Relaxed point defects in AgCdInSe3 (Cm)

Each is one defect in a periodic cell, named by the atoms that it adds and removes. Nearby atoms may have rearranged, and its site needn't be the most stable one. Unless it was free, the lattice is the bulk crystal's, which may come from another functional.

In in place of one Se atom (Ag8Cd8In9Se23, charge -2, atomic moments summing to 0.6 μB), loosely relaxed in r2SCAN+rVV10:
48
Lattice="2.6284 8.5249 -5.5328 2.6284 -8.5249 -5.5328 -11.5939 0 -5.4804" pbc="T T T"
In -5.844 2.067 -13.053
In -5.833 -2.066 -13.037
Se -6.238 -4.289 -11.567
In -6.99 0.004 -11.62
Se -6.231 4.286 -11.57
Ag -8.798 4.187 -11.356
Ag -1.909 -2.056 -11.081
Ag -1.908 2.058 -11.089
Ag 5.195 0.001 -11.013
Se -2.479 -4.246 -9.685
Se -2.756 0.004 -9.729
Se -2.473 4.245 -9.684
Se -9.631 -2.392 -9.565
Se -9.631 2.402 -9.567
Cd -5.371 -0.001 -9.419
Cd 2.203 -2.031 -9.263
Cd 2.199 2.032 -9.26
Cd -5.057 -4.232 -9.176
Cd -5.05 4.231 -9.178
Se 1.276 -4.198 -7.986
Se 1.282 4.201 -7.978
Se -5.832 -6.373 -7.86
In -0.909 0 -7.87
Se -5.824 6.37 -7.859
Se -5.706 -2.109 -7.745
Se -5.708 2.109 -7.748
Se 1.856 -0.001 -7.566
In -1.263 -4.248 -7.439
In -8.249 -2.123 -7.391
In -8.252 2.124 -7.393
In -1.259 4.248 -7.437
Se -1.813 -2.04 -6.15
Se -1.813 2.04 -6.15
Se -1.893 -6.423 -6.017
Se -9.011 0 -6.033
Se -1.892 6.424 -6.017
Ag 2.787 -4.169 -5.882
Ag -4.366 -2.141 -5.472
Ag -4.367 2.146 -5.48
Ag 2.202 0.004 -4.729
Se 2.06 -6.213 -4.421
Se 2.068 6.221 -4.407
Se -5.131 0.004 -4.164
Cd -0.652 -2.142 -3.776
Cd -0.651 2.143 -3.776
Cd -7.715 0.001 -3.65
Se -1.285 0.001 -2.335
In -3.86 0.001 -1.96

In in place of one Ag atom (Ag7Cd8In9Se24, charge +2), loosely relaxed in r2SCAN+rVV10:
48
Lattice="2.6284 8.5249 -5.5328 2.6284 -8.5249 -5.5328 -11.5939 0 -5.4804" pbc="T T T"
In -5.632 -2.098 -12.963
In -5.635 2.095 -12.965
Se -6.364 -4.221 -11.583
Se -6.375 -0.002 -11.572
Se -6.364 4.217 -11.582
Ag -1.836 -2.128 -11.072
In 5.229 -0.001 -11.069
Ag -1.844 2.131 -11.078
Se -2.503 -4.255 -9.727
Se -2.499 0.001 -9.732
Se -2.502 4.253 -9.726
Cd 1.965 -2.112 -9.266
Cd 1.962 2.102 -9.267
Cd -5.052 -4.21 -9.221
Cd -5.052 -0.002 -9.217
Cd -5.052 4.206 -9.221
Se -5.739 -6.375 -7.854
Se 1.337 -4.25 -7.856
Se 1.336 4.243 -7.859
Se -5.79 -2.108 -7.798
Se 1.346 -0.004 -7.838
Se -5.786 2.105 -7.796
Se -5.736 6.369 -7.849
In -1.24 -4.231 -7.522
In -8.34 -2.21 -7.506
In -1.237 -0.004 -7.52
In -8.335 2.207 -7.505
In -1.24 4.222 -7.52
Se -1.886 -6.371 -6.083
Se -1.89 -2.117 -6.067
Se -1.886 2.109 -6.064
Se -1.882 6.364 -6.083
Se -9.033 -0.002 -6.025
Ag 2.651 -4.217 -5.601
Ag 2.639 -0.001 -5.559
Ag 2.649 4.219 -5.606
Ag -4.465 -2.147 -5.534
Ag -4.461 2.146 -5.532
Se 1.993 -6.383 -4.226
Se 1.971 -2.129 -4.214
Se -5.091 -0.001 -4.189
Se 1.977 2.129 -4.214
Se 1.996 6.381 -4.224
Cd -0.587 -2.198 -3.754
Cd -0.579 2.193 -3.751
Cd -7.641 -0.005 -3.642
Se -1.285 -0.002 -2.295
In -3.934 -0.003 -1.925

In in place of one Cd atom (Ag8Cd7In9Se24, charge +1), relaxed in r2SCAN+rVV10:
48
Lattice="2.6284 8.5249 -5.5328 2.6284 -8.5249 -5.5328 -11.5939 0 -5.4804" pbc="T T T"
In -5.748 -2.109 -13.024
In -5.75 2.103 -13.028
Se -6.357 -4.241 -11.574
Se -6.362 -0.003 -11.564
Se -6.358 4.232 -11.576
Ag -1.834 -2.106 -11.067
Ag -1.839 2.126 -11.075
Ag -8.948 -4.232 -11.042
Ag -8.951 4.232 -11.04
Se -2.477 -4.26 -9.729
Se -2.509 0.008 -9.711
Se -2.488 4.266 -9.726
Cd -5.03 -4.245 -9.252
Cd 2.045 -2.131 -9.255
Cd 2.036 2.134 -9.252
Cd -5.068 -0.007 -9.213
Cd -5.041 4.226 -9.248
Se -5.766 -6.426 -7.86
Se 1.342 0 -7.861
Se -5.764 6.413 -7.853
Se 1.343 -4.252 -7.843
Se -5.771 -2.147 -7.823
Se -5.772 2.131 -7.815
Se 1.338 4.254 -7.84
In -1.218 -4.244 -7.505
In -8.33 -2.179 -7.488
In -1.219 -0.001 -7.506
In -8.331 2.169 -7.485
In -1.225 4.242 -7.505
Se -1.887 -6.376 -6.074
Se -1.885 -2.122 -6.065
Se -1.886 2.119 -6.065
Se -1.885 6.376 -6.072
Se -8.975 -0.006 -6.013
Ag 2.64 -0.001 -5.58
Ag -4.464 -2.127 -5.548
Ag -4.465 2.123 -5.535
Se 1.979 -6.383 -4.233
Se 1.971 -2.111 -4.192
Se -5.167 -0.004 -4.151
Se 1.974 2.109 -4.191
Se 1.987 6.385 -4.231
Cd -0.599 -2.146 -3.712
In -7.704 -0.009 -3.699
Cd -0.597 2.147 -3.714
Se -1.305 0.001 -2.33
In -3.851 -0.001 -1.909
Ag 0.002 0.003 -0.042

In in place of one Cd atom (Ag8Cd7In9Se24, charge -1), relaxed in r2SCAN+rVV10:
48
Lattice="2.6284 8.5249 -5.5328 2.6284 -8.5249 -5.5328 -11.5939 0 -5.4804" pbc="T T T"
Ag -6.029 -0.003 -16.317
Se -3.279 -2.076 -13.365
Se -3.278 2.074 -13.378
In -5.799 -2.203 -12.945
In -5.795 2.208 -12.946
Se -6.393 0.003 -11.568
Se -6.478 -4.343 -11.53
Se -6.476 4.348 -11.533
Ag -1.898 -2.102 -11.154
Ag -1.896 2.09 -11.169
Se -2.593 -4.187 -9.698
Se 4.522 -2.107 -9.685
Se -2.523 -0.002 -9.693
Se 4.522 2.103 -9.682
Se -2.597 4.164 -9.692
Cd 1.946 -2.103 -9.272
Cd 1.947 2.103 -9.268
Cd -5.166 -4.331 -9.18
Cd -5.095 0.004 -9.237
Cd -5.171 4.335 -9.179
Se 1.324 -4.305 -7.934
Se -5.833 -2.135 -7.864
Se -5.829 2.139 -7.857
Se 1.326 4.309 -7.934
Se 1.248 -0.001 -7.827
In -1.223 -4.303 -7.54
In -8.402 -2.095 -7.478
In -8.397 2.102 -7.472
In -1.221 4.303 -7.539
In -1.323 -0.001 -7.444
Se -1.906 -6.449 -6.129
Se -1.895 -2.215 -6.095
Se -1.887 2.214 -6.093
Se -1.911 6.448 -6.131
Se -8.786 0.002 -5.956
Ag 2.499 -4.332 -5.586
Ag -4.579 -2.334 -5.585
Ag 2.633 0.001 -5.57
Ag -4.565 2.297 -5.575
Ag 2.503 4.325 -5.585
Se -4.144 -0.018 -4.485
Se 1.966 -2.148 -4.239
Se 1.97 2.147 -4.233
Cd -0.604 -2.026 -3.748
Cd -0.6 2.031 -3.743
In -6.969 -0.005 -3.594
Se -1.037 0.001 -2.104
In -3.636 -0.001 -1.999

Cd in place of one Ag atom (Ag15Cd17In16Se48, charge +1), relaxed in r2SCAN+rVV10:
96
Lattice="5.2568 8.5249 -11.0656 -5.2568 8.5249 11.0656 11.5939 8.5249 5.4804" pbc="T T T"
Se 8.463 10.665 -7.881
In 5.92 10.652 -7.483
Se 5.222 8.525 -6.09
Se 5.236 12.786 -6.104
Se 12.341 14.906 -6.126
Se 9.089 12.787 -4.223
Cd 13.583 14.918 -3.762
Cd 6.527 8.525 -3.726
Cd 6.523 12.789 -3.734
Se 12.932 12.782 -2.375
Se 12.932 17.05 -2.365
Se 5.818 6.391 -2.347
Se 5.818 10.658 -2.347
Se 5.814 14.926 -2.342
In 3.256 6.408 -2
In 3.256 10.642 -1.999
In 10.366 12.789 -2.018
In 3.257 14.873 -2.012
In 10.36 17.05 -2.017
Se 2.614 4.277 -0.563
Se 2.611 8.525 -0.561
Se 9.715 10.653 -0.593
Se 2.615 12.773 -0.563
Se 9.721 14.918 -0.591
Se 2.617 17.05 -0.565
Se 9.72 19.18 -0.591
Ag 14.221 17.05 -0.058
Ag 0.023 4.298 -0.046
Ag 0.017 8.525 -0.03
Ag 7.12 10.658 -0.049
Ag 0.023 12.752 -0.046
Ag 7.129 14.918 -0.045
Se 6.476 8.524 1.306
Se 6.464 12.788 1.299
Se 13.571 14.91 1.278
Se 6.466 17.05 1.299
Se 13.572 19.188 1.279
Cd 11.012 10.696 1.743
Cd 3.903 4.28 1.793
Cd 3.901 8.525 1.791
Cd 3.903 12.77 1.793
Cd 11.005 14.928 1.764
Cd 3.92 17.05 1.825
Cd 11.005 19.17 1.764
Se 10.291 8.524 3.142
Se 3.196 6.399 3.19
Se 3.196 10.65 3.19
Se 10.297 12.794 3.156
Se 3.206 14.91 3.184
Se 10.3 17.049 3.161
Se 10.296 21.304 3.156
In 0.635 6.399 3.532
In 7.692 8.524 3.536
In 0.634 10.651 3.531
In 7.734 12.803 3.504
In 7.74 17.049 3.511
In 7.734 21.297 3.504
In 0.663 14.923 3.581
Se 7.084 10.668 4.938
Se 7.086 14.921 4.941
Se 7.086 19.177 4.94
Se -0.016 8.525 4.965
Se -0.021 12.789 4.961
Ag -2.615 4.262 5.506
Ag 4.488 6.392 5.493
Ag -2.609 8.525 5.498
Cd 11.571 8.526 5.489
Ag 4.489 10.658 5.493
Ag -2.615 12.787 5.506
Ag 4.497 14.917 5.495
Ag 4.497 19.183 5.495
Se 3.837 8.525 6.839
Se 10.941 10.696 6.831
Se 3.832 12.787 6.843
Se 10.943 14.922 6.812
Se 3.831 17.049 6.835
Se 10.943 19.178 6.811
Se 10.941 23.405 6.83
Cd 1.271 8.525 7.32
Cd 8.325 10.656 7.303
Cd 1.266 12.786 7.33
Cd 8.374 14.925 7.294
Cd 8.373 19.175 7.293
Se 0.557 10.649 8.724
Se 7.675 12.793 8.69
Se 7.671 17.05 8.691
In 5.108 12.784 9.048
In 5.109 17.05 9.039
In -1.999 10.702 9.054
Se 4.459 14.921 10.472
Ag 1.871 10.658 11.02
Ag 1.864 14.916 11.017
Se 8.319 14.924 12.335
Se 8.319 19.175 12.335
Se 1.207 12.787 12.365
Cd 5.756 14.877 12.808

Ag in place of one Cd atom (Ag17Cd15In16Se48, charge -1), relaxed in r2SCAN+rVV10:
96
Lattice="5.2568 8.5249 -11.0656 -5.2568 8.5249 11.0656 11.5939 8.5249 5.4804" pbc="T T T"
Se 8.463 10.616 -7.895
In 5.936 10.659 -7.539
Se 5.238 8.521 -6.123
Se 5.228 12.788 -6.107
Se 12.35 14.913 -6.132
Ag 2.648 8.523 -5.565
Se 9.092 12.773 -4.231
Cd 6.52 8.521 -3.771
Cd 6.518 12.791 -3.755
Cd 13.645 14.916 -3.774
Se 5.823 6.392 -2.361
Se 5.822 10.65 -2.362
Se 12.931 12.779 -2.393
Se 5.813 14.91 -2.353
Se 12.925 17.046 -2.383
In 3.259 6.374 -1.999
In 3.259 10.667 -1.998
In 10.37 12.786 -2.028
In 3.24 14.958 -1.994
In 10.362 17.046 -2.028
Se 2.62 4.246 -0.575
Se 2.618 8.52 -0.582
Se 9.722 10.653 -0.597
Se 2.618 12.795 -0.575
Se 9.719 14.912 -0.601
Se 2.621 17.045 -0.551
Se 9.72 19.179 -0.599
Ag 7.121 10.657 -0.054
Ag 0.02 4.249 -0.027
Ag 0.019 8.524 -0.03
Ag 0.019 12.794 -0.026
Ag 7.117 14.938 -0.041
Ag 7.116 19.157 -0.044
Se 6.46 8.522 1.299
Se 6.454 12.785 1.295
Se 13.573 14.918 1.274
Se 6.424 17.048 1.28
Se 13.574 19.176 1.274
Cd 3.878 4.209 1.814
Cd 3.89 8.518 1.786
Cd 11.012 10.651 1.763
Cd 3.879 12.825 1.812
Cd 11.003 14.92 1.759
Ag 3.872 17.028 1.781
Cd 11.004 19.173 1.761
Se 3.192 6.386 3.17
Se 10.297 8.521 3.155
Se 3.192 10.649 3.171
Se 10.298 12.785 3.151
Se 3.206 14.935 3.184
Se 10.31 17.046 3.158
Se 10.298 21.309 3.152
In 7.726 17.047 3.428
In 0.631 6.386 3.536
In 7.736 8.521 3.506
In 0.631 10.654 3.536
In 7.731 12.795 3.499
In 0.677 14.905 3.53
In 7.73 21.3 3.498
Se 7.093 10.655 4.933
Se 7.099 14.928 4.919
Se 7.098 19.166 4.919
Se -0.018 8.519 4.961
Se -0.03 12.775 4.96
Ag 4.491 6.382 5.477
Ag -2.616 8.522 5.51
Ag 4.491 10.658 5.478
Ag 4.496 14.915 5.464
Ag 4.491 19.175 5.451
Se 3.832 8.52 6.83
Se 10.949 10.646 6.815
Se 3.835 12.79 6.838
Se 10.951 14.914 6.806
Se 3.84 17.048 6.831
Se 10.95 19.18 6.807
Se 10.951 23.446 6.817
Cd 1.26 8.52 7.33
Cd 8.387 10.652 7.291
Cd 1.261 12.776 7.312
Cd 8.376 14.921 7.273
Cd 8.374 19.173 7.272
Se 0.555 10.655 8.711
Se 7.675 12.789 8.674
Se 7.675 17.047 8.682
In 5.114 12.78 9.04
In 5.11 17.047 9.036
In -2.017 10.607 9.072
Se 4.466 14.915 10.468
Ag -5.217 8.522 11.034
Ag 8.977 12.779 10.976
Ag 1.866 14.912 11.013
Ag 8.975 21.317 10.975
Se 8.316 14.904 12.328
Se 8.315 19.189 12.327
Se 1.197 12.783 12.36
Cd 5.755 14.917 12.828

One Ag vacancy (Ag15Cd16In16Se48, charge -1), relaxed in r2SCAN+rVV10:
95
Lattice="5.2568 8.5249 -11.0656 -5.2568 8.5249 11.0656 11.5939 8.5249 5.4804" pbc="T T T"
Se 8.43 10.639 -7.887
In 5.842 10.64 -7.611
Se 5.243 8.527 -6.102
Se 5.23 12.767 -6.13
Se 12.343 14.924 -6.114
Se 9.073 12.78 -4.21
Cd 13.757 14.92 -3.799
Cd 6.494 8.526 -3.745
Cd 6.492 12.786 -3.747
Se 12.944 12.809 -2.4
Se 12.938 17.049 -2.401
Se 5.8 6.395 -2.334
Se 5.801 10.658 -2.334
Se 5.778 14.919 -2.35
In 3.231 6.375 -1.975
In 3.233 10.677 -1.975
In 10.379 12.788 -2.013
In 3.207 14.979 -1.961
In 10.389 17.051 -2.023
Se 2.555 4.248 -0.561
Se 9.739 10.657 -0.565
Se 2.557 12.805 -0.562
Se 9.718 14.92 -0.587
Se 2.396 17.051 -0.568
Se 9.717 19.18 -0.586
Se 2.596 8.526 -0.55
Ag 7.111 14.922 -0.054
Ag 14.235 17.051 -0.092
Ag 7.128 10.655 -0.038
Se -0.575 1.823 1.224
Se -0.579 15.233 1.226
Se 6.48 8.524 1.331
Se 6.449 12.79 1.312
Se 13.56 14.929 1.288
Se 6.412 17.05 1.297
Se 13.561 19.173 1.288
Cd 3.805 17.052 1.691
Cd 3.869 4.243 1.783
Cd 3.906 8.526 1.807
Cd 10.982 10.566 1.847
Cd 3.868 12.81 1.784
Cd 10.99 14.898 1.788
Cd 10.991 19.2 1.789
Se 3.183 6.387 3.188
Se 3.183 10.665 3.188
Se 10.298 12.77 3.187
Se 3.171 14.939 3.178
Se 10.267 17.049 3.16
Se 10.299 21.328 3.188
Se 10.374 8.523 3.377
In 0.615 6.388 3.531
In 7.812 8.524 3.518
In 0.615 10.666 3.53
In 7.733 12.768 3.52
In 0.584 14.939 3.455
In 7.696 17.05 3.502
In 7.734 21.33 3.52
Se -0.028 12.812 4.936
Se 7.075 14.915 4.939
Se 7.075 19.184 4.939
Se -0.032 8.527 4.957
Se 7.086 10.649 4.952
Ag 4.491 6.389 5.496
Ag 4.491 10.66 5.496
Ag 4.469 14.924 5.475
Ag 11.575 17.055 5.477
Ag 4.469 19.176 5.477
Ag 11.528 12.614 5.571
Ag 11.533 21.496 5.572
Se 10.95 14.877 6.791
Se 10.95 19.232 6.79
Se 3.819 8.524 6.851
Se 3.816 12.794 6.854
Se 3.819 17.049 6.857
Cd 1.248 8.527 7.334
Cd 8.503 10.651 7.265
Cd 1.235 12.794 7.318
Cd 8.378 14.915 7.292
Cd 8.379 19.183 7.292
Se 0.519 10.66 8.715
Se 7.687 12.763 8.664
Se 7.672 17.05 8.686
In -2.052 10.599 9.105
In 5.123 12.785 9.05
In 5.105 17.05 9.058
Se 4.484 14.916 10.498
Ag 1.853 10.652 11.01
Ag 8.969 12.781 10.985
Ag 1.874 14.919 11.026
Ag 8.96 17.051 11.011
Ag 8.969 21.322 10.987
Se 1.193 12.784 12.377
Se 8.296 14.904 12.352
Se 8.295 19.197 12.352
Cd 5.726 15.005 12.91
